Relaxed structures from a DFT study of the intrinsic stacking fault on (111) in a random zinc-blende In0.75Ga0.25P alloy

They can include metastable forms and reference structures, such as a clean host or a free molecule. Learned potentials proposed many of the starting structures, and made any amorphous part.

The alloy (18 Ga, 54 In and 72 P atoms), relaxed in r2SCAN:
144
Lattice="12.2838 -7.0921 0 0 14.1842 0 0 -2.364 20.0822" pbc="T T T"
In 6.2 8.31 0.345
Ga 10.259 -5.959 0.41
In 4.058 -2.367 0.361
In 8.254 -2.384 0.398
In 1.978 1.188 0.434
In 6.172 1.206 0.433
In 4.05 4.737 0.422
Ga 12.242 4.738 0.409
In 1.975 8.302 0.369
Ga 12.212 -2.395 0.469
In 10.227 1.168 0.482
In 8.261 4.762 0.465
P 10.22 -6.084 2.804
P 12.186 4.746 2.813
P 4.139 -2.331 2.902
P 12.116 -2.298 2.864
P 2.013 8.323 2.903
P 6.172 8.257 2.894
P 8.318 -2.312 2.951
P 10.108 1.129 3.041
P 2.059 1.22 2.966
P 6.278 1.284 2.977
P 8.316 4.615 3.026
P 4.071 4.756 2.954
In 8.246 -4.74 3.718
In 12.201 -4.726 3.721
In 2.006 -1.198 3.717
In 1.952 5.929 3.74
Ga 10.25 5.857 3.666
In 6.224 -1.133 3.77
Ga 10.214 -1.136 3.776
Ga 8.216 2.343 3.85
In 4.148 2.382 3.824
In 12.214 2.371 3.777
In 6.206 5.856 3.777
In 4.112 9.467 3.764
P 10.265 5.858 6.058
P 10.232 -1.044 6.194
P 8.203 -4.744 6.25
P 12.248 -4.714 6.275
P 2.083 -1.194 6.255
P 6.297 -1.117 6.305
P 8.104 2.286 6.269
P 6.136 5.73 6.317
P 1.894 5.979 6.288
P 0.014 9.349 6.322
P 4.136 9.456 6.305
P 4.189 2.416 6.368
In 8.211 7.029 7.034
In 12.264 -7.127 7.087
In 10.203 -3.445 7.11
In 4.163 -0.015 7.148
Ga 8.24 0.008 7.066
Ga 12.221 0.003 7.056
Ga 6.179 3.475 7.097
In 10.218 3.506 7.071
In 2.041 3.578 7.114
In 4.078 7.041 7.093
In 6.19 -3.502 7.164
In 2.056 10.627 7.182
P 12.282 0 9.441
P 8.234 -0.131 9.481
P 6.185 3.488 9.481
P 12.239 -7.216 9.642
P 2.011 3.517 9.649
P 10.383 3.599 9.626
P 4.108 7.109 9.621
P 8.183 7.111 9.571
P 10.071 -3.473 9.655
P 6.143 -3.396 9.718
P 4.116 -0.151 9.691
P 2.09 10.783 9.735
In 2.039 1.1 10.442
In 6.209 1.106 10.416
In 10.236 1.161 10.406
In 4.132 4.702 10.445
In 8.228 4.725 10.399
In 2.021 8.314 10.398
In 10.217 -5.886 10.481
Ga 4.131 -2.374 10.519
Ga 8.15 -2.326 10.493
In 12.208 -2.342 10.453
In 6.154 8.351 10.466
Ga 0.043 11.822 10.458
P 12.278 4.715 12.848
P 4.226 -2.452 12.92
P 8.18 -2.351 12.95
P 8.186 4.802 12.932
P 1.988 8.226 12.936
P 10.214 -5.762 13.03
P 12.133 -2.42 13.007
P 2.088 1.149 12.974
P 6.299 1.116 12.983
P 10.116 1.099 12.974
P 4.123 4.74 13.002
P 6.147 8.417 13.012
In 12.263 -7.089 13.788
Ga 6.199 -3.524 13.759
Ga 10.163 -3.509 13.77
Ga 8.203 -0.069 13.764
In 4.175 -0.048 13.786
In 2.009 3.548 13.789
In 6.206 3.529 13.848
In 10.201 3.531 13.78
In 2.068 10.617 13.775
In 12.222 -0.028 13.861
In 4.094 7.159 13.866
In 8.172 7.158 13.886
P 6.15 -3.681 16.174
P 10.238 -3.574 16.168
P 8.225 -0.016 16.158
P 12.262 -7.138 16.328
P 4.104 -0.007 16.336
P 2.075 3.574 16.326
P 10.098 3.632 16.338
P 2.011 10.534 16.344
P 6.264 3.647 16.397
P 8.05 7.042 16.443
P 0.117 7.164 16.403
P 4.066 7.264 16.437
In 8.172 -2.397 17.048
In 4.12 -2.43 17.118
In 6.199 1.205 17.126
Ga 6.115 8.289 17.124
In 10.193 -5.938 17.183
In 12.259 -2.368 17.167
In 2.016 1.193 17.192
In 10.244 1.215 17.15
In 12.24 4.674 17.216
In 4.129 4.814 17.152
Ga 8.194 4.773 17.201
Ga 2.043 8.322 17.196
P 6.153 8.329 19.511
P 8.202 -2.367 19.591
P 8.32 4.788 19.595
P 1.898 8.36 19.591
P 12.227 -2.528 19.719
P 4.081 -2.322 19.658
P 1.893 1.246 19.744
P 6.174 1.229 19.667
P 10.338 1.202 19.703
P 4.088 4.768 19.673
P 10.35 -6.025 19.751
P 12.176 4.646 19.764

The alloy (18 Ga, 54 In and 72 P atoms), relaxed in r2SCAN:
144
Lattice="12.2838 -7.0921 0 0 14.1842 0 2.0473 1.182 20.0801" pbc="T T T"
In 8.251 -2.385 0.402
In 1.979 1.185 0.436
In 6.173 1.206 0.436
In 4.055 4.746 0.419
Ga 12.247 4.739 0.403
Ga 10.26 8.222 0.412
In 1.979 8.297 0.374
In 6.199 8.304 0.355
In 4.057 11.811 0.362
Ga 12.21 -2.392 0.469
In 10.227 1.162 0.479
In 8.266 4.766 0.458
P 12.185 4.745 2.807
P 10.217 8.095 2.805
P 12.112 -2.3 2.865
P 2.012 8.319 2.906
P 6.169 8.253 2.904
P 4.14 11.847 2.904
P 8.315 -2.319 2.956
P 10.103 1.125 3.035
P 2.06 1.215 2.968
P 6.276 1.28 2.979
P 8.313 4.618 3.021
P 4.069 4.759 2.952
In 12.199 -4.73 3.716
In 1.949 5.926 3.746
Ga 10.248 5.854 3.667
In 8.245 9.438 3.731
In 2.007 12.98 3.715
In 6.223 -1.135 3.776
Ga 10.211 -1.137 3.774
Ga 8.214 2.347 3.84
In 4.148 2.385 3.821
In 12.209 2.37 3.765
In 6.202 5.854 3.786
In 4.108 9.463 3.771
P 10.264 5.859 6.061
P 10.23 -1.039 6.189
P 12.246 -4.721 6.269
P 6.302 -1.113 6.313
P 8.104 2.297 6.256
P 12.291 2.261 6.308
P 6.125 5.737 6.328
P 1.89 5.982 6.294
P 8.206 9.436 6.267
P 4.13 9.461 6.312
P 2.091 12.986 6.252
P 4.192 2.431 6.365
Ga 12.215 0.013 7.049
In 8.207 7.018 7.048
In 10.212 -3.439 7.108
In 4.164 0 7.135
Ga 8.245 0.027 7.058
Ga 6.187 3.481 7.103
In 10.216 3.506 7.07
In 2.032 3.575 7.108
In 12.273 7.047 7.081
In 4.066 7.051 7.113
In 2.04 10.622 7.184
In 6.188 10.681 7.167
P 12.27 0.016 9.433
P 8.245 -0.096 9.47
P 6.201 3.486 9.489
P 1.994 3.505 9.642
P 10.376 3.586 9.624
P 12.247 6.948 9.637
P 4.089 7.119 9.646
P 8.174 7.082 9.588
P 10.083 -3.459 9.653
P 4.107 -0.133 9.674
P 2.058 10.771 9.736
P 6.131 10.79 9.72
Ga 8.148 -2.289 10.432
In 6.204 1.102 10.423
In 4.124 4.686 10.401
In 1.99 8.31 10.445
In 10.224 8.294 10.421
In 12.22 -2.311 10.458
In 2.028 1.095 10.46
In 10.248 1.168 10.461
In 8.245 4.701 10.462
Ga 12.296 4.716 10.483
In 6.156 8.347 10.477
Ga 4.093 11.824 10.465
P 8.192 -2.195 12.847
P 4.055 11.786 12.839
P 4.155 4.686 12.944
P 12.16 4.651 12.889
P 12.261 -2.202 13.014
P 6.299 1.098 12.995
P 2.045 1.16 12.998
P 8.328 4.657 13.017
P 1.884 8.195 13
P 6.162 8.301 13.025
P 10.246 8.357 12.95
P 10.236 1.168 13.058
In 10.195 -3.45 13.838
In 4.143 -0.044 13.8
Ga 8.251 -0.008 13.783
Ga 12.221 0.024 13.82
In 6.216 3.502 13.835
Ga 10.261 3.483 13.757
In 2.031 3.577 13.795
In 4.053 7.084 13.782
In 8.253 7.086 13.844
In 12.235 7.052 13.811
In 1.998 10.617 13.786
In 6.161 10.739 13.814
P 8.204 -0.16 16.188
P 12.3 -0.035 16.201
P 10.285 3.536 16.154
P 2.029 3.514 16.335
P 4.127 7.115 16.32
P 2.175 10.715 16.348
P 10.091 -3.59 16.41
P 4.067 -0.116 16.36
P 6.151 3.537 16.374
P 8.311 7.194 16.394
P 12.137 7.165 16.359
P 6.122 10.82 16.399
In 10.223 1.149 17.04
Ga 8.165 -2.362 17.135
In 6.175 1.104 17.125
In 8.257 4.754 17.128
In 6.178 8.371 17.129
In 12.234 -2.401 17.192
In 2.005 1.13 17.199
In 4.062 4.745 17.214
In 12.308 4.749 17.154
In 2.038 8.284 17.158
Ga 10.235 8.327 17.192
Ga 4.096 11.856 17.187
P 8.199 -2.318 19.518
P 10.246 1.178 19.586
P 10.367 8.342 19.588
P 3.948 11.895 19.584
P 14.279 1.022 19.712
P 6.131 1.219 19.664
P 12.392 4.743 19.703
P 8.226 4.776 19.668
P 6.137 8.319 19.656
P 12.394 -2.481 19.757
P 3.942 4.795 19.759
P 14.225 8.193 19.754

The alloy (18 Ga, 54 In and 72 P atoms), relaxed in r2SCAN:
144
Lattice="12.2838 -7.0921 0 0 14.1842 0 -2.0473 1.182 20.0808" pbc="T T T"
In 8.25 -2.39 0.406
In 1.979 1.184 0.434
In 6.177 1.203 0.424
In 4.047 4.744 0.418
Ga 10.257 8.222 0.412
In 1.974 8.293 0.377
In 6.197 8.303 0.356
Ga -0.039 11.831 0.404
In 4.061 11.81 0.354
Ga 12.208 -2.394 0.473
In 10.227 1.161 0.487
In 8.267 4.767 0.455
P 10.22 8.098 2.807
P -0.095 11.837 2.808
P 4.142 -2.34 2.897
P -0.172 4.793 2.869
P 2.011 8.316 2.91
P 6.174 8.252 2.904
P 8.32 -2.32 2.96
P 10.109 1.124 3.044
P 2.061 1.216 2.965
P 6.284 1.279 2.967
P 8.319 4.619 3.019
P 4.07 4.76 2.95
In 8.247 -4.746 3.736
In -0.081 2.365 3.72
Ga 10.253 5.857 3.667
In 2.011 12.981 3.71
In 6.224 -1.135 3.763
Ga 10.212 -1.137 3.788
Ga 8.217 2.347 3.839
In 4.153 2.383 3.805
In 1.949 5.922 3.75
In 6.206 5.851 3.781
In -0.072 9.464 3.776
In 4.111 9.46 3.767
P 10.27 5.866 6.059
P 2.088 -1.195 6.246
P 10.226 -1.037 6.209
P 6.294 -1.113 6.297
P 8.103 2.298 6.254
P -0.038 2.384 6.274
P 4.194 2.427 6.346
P 6.128 5.733 6.322
P 1.883 5.974 6.297
P 0.006 9.359 6.322
P 8.196 9.438 6.272
P 4.13 9.45 6.308
In 8.21 7.017 7.043
In 10.201 -3.444 7.121
In 4.163 0.002 7.124
Ga 8.227 0.027 7.058
Ga 6.181 3.476 7.091
In 10.209 3.517 7.075
In 2.047 3.567 7.115
In 4.064 7.035 7.105
Ga -0.064 7.109 7.065
In -0.005 14.155 7.082
In 6.176 -3.495 7.165
In 2.053 10.627 7.178
P 8.209 -0.094 9.47
P 6.191 3.476 9.475
P 0.006 7.116 9.452
P 10.368 3.612 9.63
P 4.09 7.096 9.636
P 8.183 7.078 9.581
P -0.017 14.067 9.637
P 10.074 -3.471 9.67
P 6.118 -3.379 9.719
P 4.115 -0.122 9.661
P 2.032 3.494 9.651
P 2.085 10.788 9.729
Ga 8.135 -2.288 10.439
In 10.225 1.171 10.396
In -0.044 4.757 10.412
In 2.029 8.334 10.448
In 6.152 8.351 10.418
Ga 0.037 11.827 10.439
Ga 4.1 -2.322 10.499
In 2.057 1.091 10.5
In 6.181 1.118 10.47
In 4.15 4.681 10.452
In 8.206 4.698 10.462
In 10.226 8.276 10.453
P -0.043 11.792 12.821
P 4.097 -2.221 12.895
P 8.164 -2.195 12.858
P 0.045 4.714 12.949
P 6.155 8.349 12.949
P 10.09 1.108 12.961
P 4.254 4.646 13.013
P 8.062 4.64 13.016
P 2.047 8.291 13.003
P 10.236 8.263 12.994
P 2.186 1.09 13.053
P 6.149 1.172 13.064
In 6.135 -3.45 13.816
In 10.195 -3.493 13.759
Ga 4.161 -0.016 13.789
Ga 8.139 0.01 13.765
In 2.116 3.518 13.819
Ga 6.158 3.469 13.814
In 10.209 3.512 13.801
In -0.051 7.095 13.806
In 4.149 7.083 13.826
In 8.145 7.068 13.832
In 2.048 10.723 13.816
In 0.029 14.132 13.823
P 4.11 -0.162 16.193
P 8.212 -0.051 16.161
P 6.175 3.525 16.197
P 10.206 -3.574 16.307
P 0.031 7.119 16.336
P 2.048 3.544 16.363
P 10.369 3.612 16.36
P 4.213 7.196 16.382
P 8.042 7.168 16.375
P 6.009 10.598 16.394
P 2.023 10.817 16.401
P -0.038 14.061 16.377
In 6.141 1.127 17.042
In 2.077 1.108 17.115
In 4.146 4.761 17.137
In 2.085 8.371 17.136
Ga 4.075 11.817 17.123
In 8.142 -2.399 17.195
In 10.217 1.181 17.161
In -0.045 4.741 17.205
In 8.214 4.745 17.154
In 10.19 8.233 17.203
Ga 6.137 8.332 17.188
Ga -0.001 11.848 17.202
P 4.108 -2.323 19.51
P 6.16 1.169 19.587
P 6.269 8.343 19.586
P -0.148 11.892 19.594
P 10.178 1.018 19.714
P 2.036 1.22 19.657
P 8.297 4.74 19.704
P 4.125 4.78 19.674
P 2.04 8.319 19.661
P 8.299 -2.482 19.758
P -0.159 4.792 19.753
P 10.129 8.196 19.756

The alloy (18 Ga, 54 In and 72 P atoms), relaxed in r2SCAN:
144
Lattice="12.2838 -7.0921 0 0 14.1842 0 2.0473 1.182 20.0791" pbc="T T T"
In 4.077 11.817 0.344
In 8.243 -2.398 0.416
In 1.981 1.181 0.426
In 6.169 1.199 0.445
In 4.046 4.742 0.426
Ga 12.27 4.743 0.413
Ga 10.255 8.215 0.412
In 1.997 8.319 0.37
In 6.203 8.301 0.352
Ga 12.202 -2.39 0.472
In 10.235 1.163 0.491
In 8.263 4.752 0.452
P 12.2 4.746 2.814
P 10.22 8.093 2.805
P 12.111 -2.298 2.866
P 2.02 8.33 2.905
P 6.176 8.253 2.901
P 4.15 11.851 2.888
P 8.318 -2.324 2.969
P 10.111 1.128 3.049
P 2.064 1.218 2.96
P 6.277 1.282 2.987
P 8.318 4.613 3.016
P 4.069 4.762 2.957
In 12.202 -4.729 3.71
In 1.948 5.934 3.739
Ga 10.254 5.85 3.663
In 8.249 9.432 3.738
In 2.021 12.984 3.712
In 6.225 -1.136 3.778
Ga 10.213 -1.136 3.784
Ga 8.218 2.346 3.847
In 4.146 2.388 3.823
In 12.218 2.373 3.781
In 6.209 5.852 3.78
In 4.118 9.47 3.767
P 10.264 5.854 6.056
P 10.23 -1.038 6.202
P 2.096 12.992 6.247
P 12.24 -4.713 6.263
P 6.295 -1.117 6.314
P 8.105 2.294 6.265
P 12.301 2.268 6.328
P 6.129 5.726 6.32
P 1.887 5.988 6.288
P 8.202 9.425 6.273
P 4.138 9.463 6.308
P 4.184 2.43 6.367
In 10.202 -3.441 7.112
In 4.165 0.003 7.142
Ga 8.236 0.021 7.061
Ga 12.22 0.016 7.064
Ga 6.181 3.472 7.104
In 10.219 3.508 7.082
In 2.025 3.583 7.104
In 4.075 7.046 7.09
In 8.207 7.006 7.052
In 12.274 7.054 7.062
In 2.062 10.636 7.19
In 6.192 10.68 7.176
P 8.229 -0.105 9.472
P 12.284 0.023 9.452
P 6.192 3.476 9.491
P 1.985 3.526 9.639
P 10.39 3.596 9.64
P 12.256 6.967 9.613
P 4.107 7.112 9.618
P 8.176 7.063 9.593
P 10.069 -3.466 9.659
P 4.111 -0.116 9.683
P 2.104 10.8 9.745
P 6.144 10.788 9.732
In 2.027 1.118 10.447
In 10.23 1.162 10.428
In 4.12 4.69 10.396
In 2.032 8.333 10.406
In 10.222 8.283 10.413
Ga 8.146 -2.293 10.461
In 12.197 -2.317 10.455
In 6.202 1.102 10.453
In 8.233 4.68 10.463
Ga 12.331 4.741 10.452
In 6.16 8.341 10.468
Ga 4.142 11.854 10.5
P 12.3 4.729 12.831
P 8.176 -2.221 12.888
P 4.074 4.697 12.934
P 2.044 8.297 12.943
P 10.198 8.265 12.936
P 4.262 11.917 12.879
P 12.093 -2.263 13.004
P 6.26 1.093 13.032
P 10.118 1.1 13.002
P 2.025 1.208 12.976
P 8.192 4.534 13.01
P 6.171 8.273 13.007
In 12.224 -4.693 13.816
Ga 6.207 -1.187 13.788
Ga 10.125 -1.16 13.791
In 4.144 2.32 13.811
Ga 8.19 2.275 13.786
In 12.221 2.352 13.752
In 1.99 5.906 13.777
In 6.15 5.857 13.81
In 10.234 5.881 13.802
In 4.108 9.533 13.803
In 8.212 9.56 13.815
In 2.106 12.982 13.753
P 6.157 -1.346 16.235
P 10.094 -1.263 16.205
P 8.172 2.382 16.165
P 12.249 2.392 16.296
P 1.98 5.91 16.313
P 6.113 5.948 16.345
P 2.19 12.926 16.304
P 12.197 -4.807 16.36
P 4.074 2.35 16.355
P 10.273 6.072 16.362
P 8.33 9.532 16.383
P 4.086 9.599 16.366
Ga 8.178 -2.379 17.086
In 6.165 1.101 17.084
In 10.188 1.139 17.074
In 8.216 4.76 17.124
In 6.184 8.364 17.127
Ga 4.126 11.844 17.134
In 12.203 -2.402 17.185
In 2.019 1.119 17.197
In 4.042 4.747 17.213
In 12.329 4.771 17.182
In 2.03 8.298 17.182
Ga 10.255 8.321 17.178
P 8.207 -2.329 19.489
P 6.133 1.225 19.636
P 10.248 1.167 19.62
P 10.365 8.328 19.585
P 3.97 11.913 19.553
P 14.294 1.03 19.735
P 12.415 4.748 19.727
P 8.209 4.767 19.67
P 6.143 8.314 19.66
P 12.385 -2.488 19.757
P 3.931 4.795 19.763
P 14.223 8.189 19.756

The alloy (18 Ga, 54 In and 72 P atoms), relaxed in r2SCAN:
144
Lattice="12.2838 -7.0921 0 0 14.1842 0 -2.0473 1.182 20.0776" pbc="T T T"
In 4.082 11.809 0.35
In 8.266 -2.398 0.422
In 1.964 1.199 0.429
In 6.179 1.201 0.439
In 4.027 4.748 0.429
In 8.276 4.754 0.448
Ga 10.259 8.221 0.409
In 1.982 8.298 0.369
In 6.211 8.296 0.358
Ga -0.028 11.828 0.414
Ga 12.202 -2.387 0.462
In 10.246 1.157 0.492
P 10.219 8.099 2.803
P -0.091 11.839 2.814
P 4.149 -2.337 2.894
P -0.175 4.796 2.858
P 6.176 8.249 2.905
P 2.012 8.319 2.904
P 8.323 -2.324 2.973
P 10.116 1.126 3.049
P 2.055 1.226 2.962
P 6.281 1.281 2.984
P 8.322 4.614 3.014
P 4.06 4.759 2.96
In 8.247 -4.752 3.742
In -0.087 2.37 3.718
In 1.942 5.927 3.748
Ga 10.253 5.856 3.663
In 2.018 12.988 3.704
In 6.225 -1.136 3.776
Ga 10.217 -1.137 3.788
Ga 8.22 2.346 3.845
In 4.147 2.383 3.82
In 6.207 5.846 3.775
In -0.065 9.466 3.782
In 4.114 9.463 3.761
P 10.269 5.858 6.054
P 2.096 -1.192 6.242
P 10.235 -1.039 6.206
P 6.298 -1.113 6.312
P 8.108 2.295 6.262
P -0.041 2.383 6.27
P 6.131 5.728 6.317
P 1.882 5.979 6.293
P 0.019 9.36 6.327
P 8.203 9.428 6.277
P 4.141 9.458 6.301
P 4.187 2.427 6.365
In 8.212 7.006 7.047
In 10.202 -3.443 7.121
In 4.164 0.001 7.145
Ga 8.241 0.022 7.06
Ga 6.181 3.475 7.098
In 10.219 3.512 7.078
In 2.032 3.576 7.12
In 4.067 7.042 7.083
Ga -0.061 7.111 7.07
In -0.008 14.15 7.066
In 6.189 -3.499 7.172
In 2.066 10.633 7.181
P 8.233 -0.104 9.47
P 6.184 3.481 9.485
P 0 7.12 9.458
P 10.381 3.605 9.634
P 4.082 7.111 9.609
P 8.18 7.063 9.587
P -0.033 14.062 9.617
P 10.066 -3.469 9.669
P 6.134 -3.389 9.729
P 4.106 -0.119 9.687
P 1.991 3.516 9.657
P 2.102 10.795 9.734
In 6.203 1.105 10.434
In 10.232 1.175 10.424
In 4.122 4.699 10.411
In -0.082 4.775 10.449
In 2.024 8.34 10.436
In 6.147 8.335 10.413
In 10.22 8.281 10.438
Ga 0.052 11.829 10.432
Ga 4.127 -2.333 10.509
Ga 8.142 -2.293 10.462
In 2.024 1.104 10.469
In 8.221 4.681 10.462
P 0.03 11.812 12.803
P 4.237 -2.275 12.894
P 8.169 -2.218 12.888
P 6.159 8.256 12.937
P 6.268 1.102 13.007
P 10.129 1.124 12.998
P 2.025 1.185 13.004
P 8.178 4.535 13.011
P 4.091 4.719 12.952
P -0.182 4.84 12.993
P 2.041 8.317 12.982
P 10.199 8.259 12.969
In 8.165 -4.642 13.773
Ga 6.184 -1.173 13.755
Ga 10.131 -1.138 13.753
In 4.153 2.325 13.777
Ga 8.193 2.277 13.789
In -0.052 2.417 13.82
In 10.25 5.843 13.77
In 1.993 5.915 13.793
In 6.168 5.888 13.845
In -0.068 9.473 13.803
In 4.146 9.515 13.817
In 2.08 12.957 13.818
P 10.153 -1.183 16.145
P 6.023 -1.273 16.179
P 8.167 2.373 16.173
P 4.087 2.385 16.311
P 10.397 5.841 16.318
P 2.021 5.949 16.333
P 8.106 9.388 16.327
P -0.026 2.361 16.362
P 6.183 6.072 16.393
P 4.235 9.519 16.387
P -0.015 9.598 16.366
P 2.06 12.826 16.395
In 2.053 1.114 17.144
In 6.139 1.124 17.07
In 10.207 1.178 17.122
In 8.249 4.741 17.144
In 2.081 8.36 17.128
Ga 4.114 11.79 17.109
In 8.133 -2.395 17.155
In -0.082 4.774 17.163
In 4.118 4.783 17.169
In 10.199 8.222 17.195
Ga 6.172 8.329 17.175
Ga 0.016 11.827 17.189
P 4.135 -2.331 19.508
P 6.171 1.163 19.617
P 6.28 8.332 19.582
P -0.135 11.901 19.59
P 8.304 -2.485 19.731
P 10.191 1.018 19.688
P 2.026 1.231 19.684
P 8.318 4.732 19.701
P -0.176 4.807 19.725
P 4.109 4.784 19.705
P 2.048 8.319 19.661
P 10.125 8.186 19.754

The alloy (18 Ga, 54 In and 72 P atoms), relaxed in r2SCAN:
144
Lattice="12.2838 -7.0921 0 0 14.1842 0 0 -2.364 20.0812" pbc="T T T"
In 4.069 -2.363 0.347
In 8.254 -2.392 0.409
In 1.979 1.189 0.436
In 4.049 4.727 0.413
In 8.27 4.737 0.438
Ga 12.25 4.733 0.403
Ga 10.254 8.202 0.416
In 1.981 8.304 0.376
In 6.215 8.272 0.364
Ga 12.204 -2.393 0.462
In 6.174 1.217 0.45
In 10.233 1.175 0.499
P 10.215 -6.095 2.808
P 12.188 4.74 2.807
P 4.144 -2.331 2.892
P 12.112 -2.298 2.858
P 4.07 4.749 2.947
P 6.18 8.243 2.91
P 2.017 8.322 2.909
P 8.32 -2.319 2.965
P 2.056 1.217 2.967
P 6.276 1.284 2.99
P 8.319 4.606 3.005
P 10.112 1.13 3.054
In 8.249 -4.747 3.74
In 12.196 -4.727 3.714
In 2.01 -1.203 3.71
Ga 10.249 5.847 3.661
In 1.951 5.925 3.735
In 6.224 -1.135 3.776
Ga 10.215 -1.137 3.783
In 4.142 2.381 3.829
In 12.22 2.372 3.783
In 6.209 5.84 3.772
In 4.119 9.468 3.76
Ga 8.217 2.346 3.851
P 10.265 5.857 6.052
P 2.094 -1.187 6.248
P 10.232 -1.037 6.201
P 8.204 -4.749 6.276
P 12.244 -4.708 6.268
P 6.298 -1.113 6.314
P 8.103 2.298 6.268
P 6.133 5.728 6.311
P 1.884 5.986 6.282
P 0.02 9.364 6.327
P 4.141 9.465 6.303
P 4.182 2.426 6.37
In 8.21 7.012 7.043
In 12.271 -7.126 7.066
In 10.206 -3.44 7.122
Ga 8.24 0.023 7.062
Ga 12.218 0.02 7.059
Ga 6.174 3.477 7.098
In 10.219 3.511 7.076
In 2.031 3.587 7.114
In 4.073 7.043 7.073
In 6.19 -3.499 7.181
In 4.166 -0.002 7.153
In 2.065 10.639 7.185
P 12.275 0.027 9.447
P 8.233 -0.106 9.473
P 6.174 3.486 9.482
P 12.252 -7.218 9.619
P 1.998 3.528 9.649
P 10.385 3.601 9.631
P 4.099 7.105 9.598
P 8.181 7.066 9.582
P 10.079 -3.47 9.671
P 6.142 -3.395 9.74
P 4.12 -0.127 9.698
P 2.102 10.798 9.74
In 10.221 -5.906 10.437
In 2.033 1.113 10.439
In 6.211 1.119 10.439
In 10.227 1.177 10.431
In 4.121 4.706 10.436
In 8.22 4.68 10.436
In 2.031 8.33 10.387
In 6.151 8.33 10.435
Ga 0.046 11.827 10.447
Ga 4.133 -2.344 10.527
Ga 8.155 -2.297 10.464
In 12.212 -2.309 10.454
P 0.012 11.812 12.825
P 4.246 -2.287 12.917
P 8.187 -2.218 12.887
P 2.051 8.299 12.918
P 10.192 -5.927 12.968
P 12.12 -2.235 13.001
P 6.28 1.136 13.013
P 10.122 1.136 13.011
P 2.031 1.214 12.964
P 8.171 4.537 12.976
P 4.087 4.733 12.985
P 6.157 8.25 12.964
Ga 6.208 -1.144 13.717
In 12.231 -4.671 13.783
In 8.165 -4.643 13.792
In 2.076 -1.191 13.765
Ga 10.147 -1.128 13.76
In 4.149 2.331 13.792
Ga 8.203 2.317 13.826
In 12.25 2.348 13.766
In 10.211 5.841 13.779
In 1.998 5.946 13.842
In 4.116 9.48 13.831
In 6.189 5.874 13.868
P 6.124 -1.169 16.113
P 10.192 -1.168 16.154
P 8.222 2.511 16.233
P 12.214 -4.723 16.316
P 2.017 -1.208 16.319
P 4.071 2.397 16.331
P 10.159 5.816 16.335
P 0.142 9.395 16.313
P 8.061 -4.796 16.352
P 2.04 6.045 16.399
P 6.286 5.966 16.424
P 4.105 9.298 16.407
In 4.118 -2.409 17.109
In 8.149 -2.364 17.083
In 6.183 1.208 17.08
In 10.265 1.204 17.106
In 10.178 -5.971 17.205
In 12.239 -2.332 17.163
In 1.998 1.192 17.186
Ga 8.22 4.742 17.15
In 12.255 4.668 17.214
In 4.134 4.798 17.155
Ga 6.139 8.242 17.158
Ga 2.057 8.291 17.179
P 6.162 8.29 19.546
P 8.203 -2.361 19.626
P 6.17 1.224 19.635
P 8.327 4.761 19.567
P 1.906 8.358 19.585
P 12.226 -2.515 19.722
P 4.089 -2.305 19.657
P 1.884 1.246 19.743
P 10.359 1.191 19.672
P 4.091 4.761 19.683
P 10.344 -6.05 19.77
P 12.18 4.641 19.767
